Relaxed crystal structures

MnF3 (P6/m), relaxed in r2SCAN+U:
{"group": "P6/m", "cell": {"a": 7.524, "c": 3.828}, "sites": [["Mn", "3f", 0.5, 0, 0], ["F", "3g", 0.5, 0, 0.5], ["F", "6j", 0.4236, 0.1954, 0]]}
